Relaxed point defects in BaSrZrTiN4 (P4mm)

Each is one defect in a periodic cell, named by the atoms that it adds and removes. Nearby atoms may have rearranged, and its site needn't be the most stable one. Unless it was free, the lattice is the bulk crystal's, which may come from another functional.

Ti in place of one N atom (Ba8N31Sr8Ti9Zr8, charge +7), loosely relaxed in r2SCAN:
64
Lattice="-8.0411 -8.0411 0 8.0411 -8.0411 0 0 -8.0411 8.139" pbc="T T T"
Sr -1.932 -14.072 1.006
Sr 1.906 -14.074 1.012
Sr -2.108 -10.117 0.989
Sr 2.075 -10.127 0.988
Sr -5.968 -9.978 0.985
Sr 5.934 -9.988 0.987
N -0.004 -7.571 1.05
N -0.004 -4.488 1.05
N -0.002 -16.24 1.204
N -0.001 -11.905 1.204
Sr -2.513 -6.032 1.246
Sr 2.497 -6.032 1.241
N -3.829 -12.125 1.334
N 3.829 -12.115 1.33
N -4.212 -7.991 1.33
N 4.213 -7.98 1.334
Zr -0.01 -7.862 3.133
Zr -0.01 -4.202 3.134
Zr -0.014 -16.304 3.181
Zr -0.014 -11.841 3.18
Zr -3.901 -12.093 3.318
Zr 3.885 -12.088 3.315
Zr -4.156 -8.017 3.315
Zr 4.139 -8.012 3.317
N -0.01 -18.234 3.919
N -6.003 -12.142 3.91
N 5.978 -12.14 3.916
N -0.01 -9.912 3.919
N -2.063 -7.964 3.916
N 2.038 -7.962 3.91
N -4.032 -10.054 4.002
N 4.01 -10.051 4.003
N 1.81 -15.879 4.149
N 1.81 -12.267 4.149
N -1.836 -15.882 4.168
N -1.836 -12.264 4.168
N -0.014 -6.032 4.17
N -3.948 -14.073 4.387
N 3.92 -14.073 4.373
Ti -2.052 -18.27 4.61
Ti 2.022 -18.274 4.606
Ti -2.053 -9.876 4.608
Ti 2.023 -9.872 4.604
Ti -6.006 -14.073 4.735
Ti 5.975 -14.073 4.735
Ti -2.107 -14.073 4.933
Ti 2.079 -14.073 4.919
N -2.09 -18.259 6.402
N 2.059 -18.257 6.397
N -2.09 -9.886 6.4
N 2.06 -9.888 6.395
Ba -0.015 -16.554 6.499
N -6.01 -14.073 6.53
N 5.973 -14.073 6.529
Ba -0.015 -11.59 6.499
Ba -0.021 -20.2 6.642
Ba -0.021 -7.946 6.642
Ba -4.011 -16.094 6.717
Ba 3.973 -16.098 6.719
Ba -4.01 -12.051 6.717
Ba 3.973 -12.047 6.72
N -1.637 -14.072 6.823
N 1.596 -14.072 6.811
Ti -0.016 -14.071 8.01

Ti in place of one N atom (Ba8N31Sr8Ti9Zr8, charge -1), loosely relaxed in r2SCAN:
64
Lattice="-8.0411 -8.0411 0 8.0411 -8.0411 0 0 -8.0411 8.139" pbc="T T T"
Sr -1.928 -14.025 1.018
Sr 6.024 -10.058 1.019
Sr 2.027 -9.94 1.018
Sr 2.005 -6.182 1.002
Sr 1.996 -13.984 1.051
Sr -6.073 -10.103 1.054
N -0.06 -16.134 1.219
N -3.951 -12.205 1.197
Sr -2.162 -10.149 1.194
Sr -2.139 -5.859 1.227
N 0.074 -12.065 1.281
N 4.034 -12.008 1.319
N 4.005 -8.068 1.326
N -3.789 -7.963 1.273
N -0.012 -3.954 1.296
N 0.183 -8.059 1.409
Zr -0.03 -16.082 3.226
Zr -3.956 -12.192 3.215
Zr 0.049 -12.054 3.299
Zr 4.03 -11.98 3.34
Zr -4.002 -8.027 3.292
Zr 4.028 -8.047 3.338
Zr 0.036 -3.961 3.314
Zr 0.025 -8.028 3.377
N -3.92 -10.122 3.819
N 0.068 -14.11 4.031
N -5.965 -12.122 4.007
N -1.962 -12.101 3.998
N -1.991 -16.076 4.101
N 4.022 -14.037 4.064
N 6.063 -11.983 4.087
N 0.017 -10.061 4.143
N -2.016 -8.026 4.135
N 0.007 -5.976 4.088
N -3.999 -14.108 4.181
N 2.032 -12.047 4.237
N 4.027 -10.015 4.208
N 2.01 -8.024 4.221
N 0.177 -17.968 4.29
Ti 2.232 -18.279 4.506
Ti 2.056 -13.99 4.62
Ti -1.993 -10.077 4.646
Ti -6.033 -14.073 4.711
Ti -1.99 -14.061 4.672
Ti 6.054 -14.007 4.681
Ti -1.984 -18.056 4.758
Ti 2.011 -10.023 4.76
Ti 1.453 -16.383 5.696
N 2.102 -17.954 6.537
N 1.848 -14.498 6.474
N 6.095 -13.971 6.516
N -2.048 -13.926 6.519
N -2.026 -10.119 6.485
N -2.096 -18.147 6.605
N -6.066 -14.021 6.561
N 1.994 -10.037 6.605
Ba 0.003 -8.025 6.648
Ba 0.034 -20 6.658
Ba -4.13 -16.05 6.667
Ba 4.296 -16.016 6.708
Ba -4.016 -12.071 6.672
Ba 0.005 -12.082 6.652
Ba 4.023 -12.05 6.65
Ba -0.711 -15.97 7.18

Ti in place of one N atom (Ba8N31Sr8Ti9Zr8, charge -3), relaxed in r2SCAN:
64
Lattice="-8.0411 -8.0411 0 8.0411 -8.0411 0 0 -8.0411 8.139" pbc="T T T"
Sr 2.022 -14.1 1.097
Sr -1.914 -13.995 1.124
Sr -2.108 -10.061 1.14
Sr 6.124 -10.129 1.123
Sr -6.016 -10.023 1.096
Sr 2.015 -9.961 1.066
Sr 2.013 -6.122 1.066
Sr -2.105 -6.021 1.141
N 0.104 -16.084 1.346
N -3.977 -12.117 1.267
N -0.029 -12.072 1.277
N 4.063 -12.009 1.267
N -3.991 -8.04 1.315
N -0.03 -4.009 1.276
N -0.001 -8.042 1.351
N 3.929 -8.041 1.383
Zr -4.014 -12.11 3.29
Zr -0.003 -12.048 3.298
Zr 4.027 -12.014 3.29
Zr -0.003 -4.035 3.298
Zr 0.069 -16.083 3.41
Zr -4.065 -8.042 3.392
Zr -0.037 -8.041 3.357
Zr 4.026 -8.041 3.375
N 4.039 -14.013 4.046
N -4.002 -10.111 4.046
N -6.034 -12.087 4.087
N -2.014 -12.084 4.068
N 2.007 -12.037 4.088
N 6.027 -12.04 4.068
N -0.01 -10.058 4.109
N -0.01 -6.024 4.109
N -0.008 -18.124 4.162
N -1.997 -16.083 4.164
N -4.04 -14.08 4.171
N -0.008 -14.042 4.159
N 4.001 -10.044 4.17
N -2.045 -8.041 4.164
N 1.979 -8.041 4.176
Ti 2.018 -18.215 4.625
Ti 2.017 -13.951 4.625
Ti -2.02 -18.113 4.709
Ti -6.048 -14.091 4.721
Ti -2.02 -14.052 4.709
Ti 6.024 -14.025 4.682
Ti -2.018 -10.099 4.682
Ti 1.993 -10.033 4.721
Ti 2.086 -16.082 6.058
N 6.094 -13.949 6.536
N -1.947 -10.174 6.536
N -2.088 -18.168 6.574
N 2.046 -17.93 6.643
N 2.046 -14.234 6.642
N -6.063 -14.068 6.568
N -2.087 -13.997 6.574
N 1.977 -10.055 6.567
Ba 0.008 -20.054 6.681
Ba -4.094 -16.083 6.676
Ba 0.008 -12.111 6.681
Ba 3.993 -12.088 6.673
Ba -4.048 -12.035 6.672
Ba 0.034 -8.041 6.688
Ba -0.49 -16.083 6.823
Ba 4.61 -16.083 6.931

Ti in place of one N atom (Ba8N31Sr8Ti9Zr8, charge +2, atomic moments summing to 2.2 μB), loosely relaxed in r2SCAN:
64
Lattice="-8.0411 -8.0411 0 8.0411 -8.0411 0 0 -8.0411 8.139" pbc="T T T"
Sr 2.078 -14.164 1.031
Sr -1.811 -6.013 1.045
Sr -2.084 -14.065 1.093
Sr -6.024 -10.058 1.088
Sr 6.016 -9.954 1.101
N 4.218 -11.979 1.236
Sr -2.301 -10.173 1.196
Sr 2.195 -10.158 1.197
Sr 1.916 -6.042 1.227
N 0.142 -16.151 1.327
N -0.173 -11.767 1.265
N -4.071 -8.047 1.338
N 4.012 -7.965 1.311
N -4.038 -12.119 1.365
N 0.06 -3.984 1.373
N 0.029 -7.844 1.452
Zr 4.152 -12.002 3.232
Zr 0.042 -16.126 3.336
Zr -0.056 -11.925 3.259
Zr -4.044 -8.007 3.35
Zr 4.036 -7.998 3.319
Zr -4.048 -12.085 3.382
Zr -0.008 -8.019 3.407
Zr 0.037 -4.002 3.38
N 2.042 -11.934 3.769
N -1.978 -16.069 3.989
N -0.003 -13.993 3.995
N 4.064 -13.994 4.098
N -4.075 -10.024 4.096
N 4.064 -10.02 4.065
N -2.056 -8.02 4.132
N 0.039 -18.085 4.233
N -6.02 -12.074 4.23
N -2.036 -12.03 4.205
N 6.074 -12.031 4.182
N 2.028 -8.038 4.189
N 0.006 -6.023 4.225
N -3.983 -14.075 4.27
Ti 2.1 -13.875 4.253
N -0.023 -10.027 4.27
N 1.967 -15.938 4.45
Ti -2.027 -18.102 4.735
Ti -1.946 -14.07 4.665
Ti 2.04 -10.015 4.709
Ti 2.022 -18.102 4.839
Ti -6.022 -14.082 4.809
Ti 6.039 -14.06 4.759
Ti -2.065 -10.003 4.769
Ti 0.493 -14.63 5.89
N -1.468 -14.264 6.481
N 2.094 -10.082 6.531
N -2.191 -18.175 6.557
N -6.026 -14.089 6.624
N 6.003 -14.089 6.582
N -2.107 -9.96 6.588
Ba -0.021 -20.219 6.723
N 2.113 -18.199 6.655
Ba -3.994 -16.079 6.697
Ba 3.968 -16.044 6.712
Ba -3.977 -12.083 6.702
Ba 3.989 -12.092 6.693
Ba -0.006 -8.035 6.721
Ba -0.08 -11.753 6.79
Ba -0.118 -16.869 7.251

Ti in place of one N atom (Ba8N31Sr8Ti9Zr8, charge +4, atomic moments summing to 0.9 μB), loosely relaxed in r2SCAN:
64
Lattice="-8.0411 -8.0411 0 8.0411 -8.0411 0 0 -8.0411 8.139" pbc="T T T"
Sr 2.067 -9.867 0.943
Sr -2.035 -14.12 1.017
Sr 1.913 -13.958 1.024
Sr 6.047 -10.018 1.031
Sr 2.061 -6.113 0.999
Sr -6.1 -10.177 1.054
N -0.02 -15.988 1.206
N 4.068 -11.907 1.221
N -3.428 -8.145 1.187
Sr -2.083 -5.663 1.18
N -4.067 -12.178 1.342
N 0.007 -12.137 1.321
Sr -2.152 -10.528 1.267
N 4.114 -8.045 1.316
N 0.111 -4.052 1.266
N 0.442 -8.012 1.403
Zr -3.797 -8.065 3.143
Zr -0.049 -16.062 3.174
Zr 4.067 -11.953 3.219
Zr -4.05 -12.144 3.344
Zr 0.045 -12.115 3.315
Zr 0.08 -8.052 3.329
Zr 4.02 -8.036 3.319
Zr 0.078 -4.039 3.265
N 0.19 -18.034 3.842
N 4.065 -14.075 3.844
N 6.087 -12.025 3.93
N -1.992 -12.13 4.015
N -4.092 -10.023 3.972
N -1.971 -16.085 4.108
N 2.074 -12.051 4.111
N 0.007 -10.109 4.104
N 0.022 -6.028 4.15
N -4.011 -14.105 4.237
N 4.058 -10.03 4.165
N -1.98 -8.058 4.176
N 2.024 -8.061 4.25
N 0.206 -14.218 4.268
N -6.018 -12.05 4.332
Ti 2.22 -13.923 4.531
Ti 2.008 -18.134 4.62
Ti -2.011 -18.103 4.668
Ti 6.088 -14.039 4.662
Ti -1.959 -10.105 4.688
Ti 2.01 -10.049 4.745
Ti -6.041 -14.091 4.807
Ti -2.014 -14.11 4.757
Ti 1.036 -15.677 5.866
N 1.787 -17.431 6.368
N -2.027 -18.283 6.459
N 2.111 -14.289 6.471
N 6.027 -13.977 6.467
N -1.979 -10.155 6.488
N -6.049 -14.074 6.617
N -2.014 -13.999 6.568
N 1.991 -10.094 6.558
Ba 0 -20.085 6.684
Ba -4.224 -16.109 6.691
Ba 4.263 -16.11 6.675
Ba -4.006 -12.075 6.668
Ba 0.033 -12.104 6.672
Ba 4.02 -12.049 6.683
Ba -0.015 -8.051 6.653
Ba -1.17 -16.21 7.641

Ti in place of one N atom (Ba8N31Sr8Ti9Zr8, charge +6, atomic moments summing to 0.5 μB), loosely relaxed in r2SCAN:
64
Lattice="-8.0411 -8.0411 0 8.0411 -8.0411 0 0 -8.0411 8.139" pbc="T T T"
Sr -1.929 -14.068 0.988
Sr 1.905 -14.078 0.998
Sr -2.102 -10.15 1.008
Sr 2.07 -10.15 1.007
Sr 5.938 -9.962 1.009
Sr -5.973 -9.947 1.006
N -0.005 -7.567 1.045
N -0.003 -4.495 1.045
N -0.006 -16.219 1.233
N 0.002 -11.927 1.233
Sr 2.497 -6.034 1.249
N -3.828 -12.127 1.329
N 3.822 -12.116 1.322
N -4.214 -7.989 1.322
N 4.219 -7.977 1.329
Sr -2.511 -6.03 1.254
Zr -0.009 -7.875 3.138
Zr -0.01 -4.188 3.138
Zr -0.01 -16.236 3.219
Zr -0.01 -11.91 3.219
Zr -3.908 -12.088 3.324
Zr 3.892 -12.083 3.318
Zr -4.149 -8.021 3.318
Zr 4.133 -8.017 3.323
N -0.012 -18.219 3.921
N -6.008 -12.144 3.895
N 5.981 -12.141 3.904
N -0.012 -9.927 3.921
N -2.06 -7.963 3.904
N 2.033 -7.961 3.895
N -4.03 -10.054 4.009
N 4.011 -10.05 4.01
N -1.88 -15.977 4.207
N 1.858 -15.985 4.198
N -1.88 -12.169 4.208
N 1.858 -12.161 4.198
N -0.014 -6.032 4.171
N 3.888 -14.073 4.332
N -3.917 -14.073 4.353
Ti -2.048 -18.238 4.609
Ti 2.02 -18.239 4.605
Ti -2.048 -9.907 4.61
Ti 2.02 -9.907 4.605
Ti -5.996 -14.073 4.716
Ti 5.966 -14.073 4.712
Ti -2.036 -14.073 4.889
Ti 2.008 -14.073 4.877
N -2.088 -18.264 6.409
N 2.055 -18.266 6.405
N -2.087 -9.878 6.41
N 2.056 -9.881 6.405
Ba -0.016 -16.569 6.516
N -6.005 -14.071 6.514
N 5.963 -14.074 6.509
Ba -0.018 -11.576 6.516
Ba -0.026 -20.209 6.636
Ba -0.02 -7.936 6.635
Ba -3.996 -16.091 6.696
Ba 3.953 -16.093 6.7
Ba -3.992 -12.053 6.697
Ba 3.957 -12.053 6.7
N -1.625 -14.073 6.793
N 1.589 -14.071 6.779
Ti -0.014 -14.072 7.998

Ti in place of one Ba atom (Ba7N32Sr8Ti9Zr8, charge +2), loosely relaxed in r2SCAN:
64
Lattice="-8.0411 -8.0411 0 8.0411 -8.0411 0 0 -8.0411 8.139" pbc="T T T"
N 0.134 -7.877 0.904
Sr -2.052 -10.081 0.99
Sr 1.986 -10.005 1.047
Sr -1.984 -6.04 1.046
Sr -1.998 -14.078 1.092
Sr 1.982 -14.085 1.091
Sr -6.04 -10.032 1.097
Sr 6.039 -10.047 1.111
Sr 2.108 -5.935 1.145
N -0.025 -16.123 1.249
N 3.995 -12.113 1.292
N 0.009 -11.983 1.318
N -3.945 -8.062 1.318
N 4.029 -7.963 1.315
N 0.083 -4.025 1.314
N -3.979 -12.062 1.419
Zr 0.028 -8.006 3.213
Zr -0.028 -16.124 3.255
Zr 3.983 -12.102 3.319
Zr -0.004 -12.029 3.323
Zr -3.986 -8.054 3.325
Zr 4.015 -8.014 3.319
Zr 0.028 -4.035 3.319
Zr -3.99 -12.056 3.443
N 1.986 -16.077 4.004
N 0.005 -14.099 3.996
N 1.976 -8.024 4.045
N -0.015 -18.106 4.072
N -2.015 -16.089 4.067
N 6.011 -12.081 4.077
N 4.002 -10.063 4.071
N 0.012 -9.993 4.056
N -1.958 -8.027 4.051
N 0.008 -6.067 4.067
N 3.955 -14.106 4.244
N 1.974 -12.118 4.24
N -3.97 -14.085 4.325
N -1.968 -12.09 4.294
N -6.033 -12.034 4.278
N -4.035 -10.025 4.273
Ti -2.031 -18.113 4.724
Ti 1.893 -14.191 4.738
Ti 6.025 -14.07 4.73
Ti 2.01 -10.052 4.723
Ti 1.868 -17.954 4.801
Ti -1.849 -14.232 4.806
Ti -6.014 -14.059 4.793
Ti -2.008 -10.049 4.771
N -2.114 -18.189 6.532
N 6.036 -14.049 6.546
N 2.036 -10.039 6.541
N 1.596 -17.617 6.62
N -1.423 -14.585 6.637
N -6.041 -14.077 6.606
N -2.012 -10.045 6.594
Ba -0.033 -20.039 6.705
Ba -3.97 -16.1 6.71
Ba 4.031 -16.069 6.714
N 1.626 -14.449 6.659
Ba 3.991 -12.086 6.682
Ba -4.055 -12.037 6.693
Ba 0.006 -12.03 6.716
Ba 0.003 -8.036 6.675
Ti 0.25 -15.752 7.115

Ti in place of one Sr atom (Ba8N32Sr7Ti9Zr8, charge +2), loosely relaxed in r2SCAN:
64
Lattice="-8.0411 -8.0411 0 8.0411 -8.0411 0 0 -8.0411 8.139" pbc="T T T"
Ti 1.46 -14.083 0.728
Sr -2.133 -14.074 1.061
Sr 5.942 -10.166 1.11
Sr -5.962 -10.074 1.061
Sr 2.099 -10.024 1.072
Sr -2.106 -9.922 1.108
Sr -2.095 -6.036 1.075
Sr 1.977 -6.025 1.063
N 0.417 -15.603 1.228
N 0.412 -12.571 1.23
N -4.038 -12.103 1.341
N 4.17 -11.953 1.319
N -3.896 -8.139 1.316
N 0.038 -8.085 1.332
N 3.999 -8.004 1.341
N 0.037 -3.977 1.338
Zr 0.097 -15.973 3.3
Zr 0.098 -12.176 3.296
Zr 4.027 -12.065 3.322
Zr 0.007 -8.059 3.333
Zr -4.019 -8.03 3.322
Zr 0.009 -4.003 3.34
Zr -4.045 -12.096 3.356
Zr 3.997 -8.009 3.357
N 0.019 -18.032 4.033
N -1.977 -16.027 3.993
N -1.979 -12.12 3.988
N 0.016 -10.111 4.028
N 6.035 -12.036 4.147
N -4.032 -10.074 4.107
N 4.013 -10.029 4.116
N -2.008 -8.07 4.139
N 2.02 -16.073 4.195
N 0.036 -14.072 4.245
N 4.053 -14.07 4.162
N 2.02 -12.07 4.187
N 0.023 -6.032 4.236
N -4.088 -14.073 4.307
N -6.06 -12.101 4.277
N 1.981 -8.002 4.27
Ti -2.015 -18.038 4.698
Ti -2.017 -10.11 4.69
Ti 2.001 -18.085 4.759
Ti -2.029 -14.072 4.754
Ti 2.064 -14.071 4.795
Ti 6.022 -14.072 4.768
Ti 1.999 -10.061 4.752
Ti -6.118 -14.074 4.879
N -2.024 -18.007 6.52
N -2.027 -10.14 6.512
N 1.989 -18.078 6.577
N -2.026 -14.07 6.57
N 2.068 -14.071 6.608
N 6.008 -14.072 6.585
N 1.985 -10.064 6.569
Ba -0.093 -20.004 6.67
Ba -4.079 -16.058 6.732
Ba 4.026 -16.111 6.688
Ba 0.002 -16.047 6.715
Ba -4.082 -12.087 6.737
Ba 0.005 -12.096 6.712
Ba 4.022 -12.03 6.69
Ba -0.1 -8.143 6.66
N -6.247 -14.078 6.935
